Relaxed structures: Si0.6875Ge0.3125/Si0.53125Ge0.46875 on Si(001)

Each layer is strained to the substrate's lattice, and an alloy is one quasirandom cell.

A superlattice of the two layers (Ge37Si59), relaxed in r2SCAN:
96
Lattice="7.682 0 0 0 7.682 0 0 0 33.4023" pbc="T T T"
Ge 3.831 0.02 0.703
Si 3.804 3.822 0.673
Si 0.034 3.86 0.661
Si 0.011 7.665 0.667
Si 5.802 0.005 2.039
Ge 5.762 3.835 2.025
Si 1.917 3.86 2.06
Si 1.88 7.664 2.071
Si 1.891 5.764 3.434
Ge 5.792 5.788 3.449
Ge 1.912 1.918 3.459
Ge 5.77 1.892 3.475
Si 0.028 5.747 4.849
Ge 3.812 5.802 4.842
Si 0.004 1.935 4.874
Si 3.837 1.884 4.863
Si 0.004 3.845 6.21
Ge 3.839 3.82 6.228
Si 3.835 0.022 6.279
Ge 0.006 7.678 6.259
Ge 5.796 3.842 7.646
Si 1.94 0.004 7.656
Si 5.742 0.001 7.652
Ge 1.887 3.838 7.652
Si 1.912 1.895 9.03
Si 5.769 1.9 9.034
Si 1.916 5.788 9.026
Si 5.765 5.784 9.029
Si 0.005 1.904 10.397
Si 3.834 1.936 10.372
Si 3.838 5.746 10.367
Si 0.002 5.778 10.391
Si 0.026 3.841 11.73
Si 3.812 3.844 11.732
Si 0.002 0 11.773
Ge 3.838 7.678 11.768
Si 5.786 0.004 13.14
Ge 5.759 3.835 13.104
Si 1.92 3.859 13.117
Si 1.894 7.662 13.15
Ge 1.927 1.925 14.528
Si 1.895 5.754 14.504
Ge 5.789 5.779 14.541
Ge 5.753 1.9 14.567
Si 0.012 1.923 15.928
Si 0.037 5.757 15.918
Ge 3.803 5.768 15.934
Si 3.826 1.915 15.97
Ge 0.035 0.003 17.316
Si 3.808 0.014 17.338
Ge 0.029 3.838 17.322
Si 3.813 3.83 17.32
Si 1.942 0.003 18.739
Si 1.952 3.838 18.725
Ge 5.728 3.843 18.728
Ge 5.74 7.68 18.735
Si 1.955 1.926 20.084
Si 5.728 1.924 20.131
Si 1.909 5.756 20.08
Si 5.776 5.757 20.134
Ge 0.013 1.946 21.472
Si 3.827 1.922 21.498
Si 0.016 5.736 21.467
Ge 3.827 5.761 21.504
Si 3.812 0.029 22.878
Si 3.813 3.813 22.879
Si 0.03 3.87 22.879
Ge 0.03 7.65 22.88
Si 1.95 0.001 24.275
Ge 5.73 0.001 24.277
Si 1.926 3.841 24.253
Ge 5.758 3.841 24.253
Ge 1.905 1.925 25.667
Ge 5.779 1.926 25.727
Ge 1.964 5.758 25.666
Ge 5.716 5.756 25.726
Si 0.018 1.92 27.099
Ge 0.015 5.762 27.098
Ge 3.824 1.925 27.154
Si 3.821 5.756 27.153
Ge 0.03 0.03 28.523
Ge 0.032 3.81 28.521
Si 3.81 3.868 28.531
Si 3.813 7.653 28.526
Ge 5.736 0 29.935
Si 1.944 3.841 29.933
Ge 5.736 3.839 29.928
Si 1.946 7.68 29.929
Si 1.958 1.917 31.279
Si 5.726 1.924 31.334
Si 1.895 5.762 31.282
Si 5.79 5.756 31.328
Ge 0.018 1.921 32.674
Si 3.823 1.938 32.693
Ge 3.83 5.741 32.675
Si 0.014 5.761 32.688
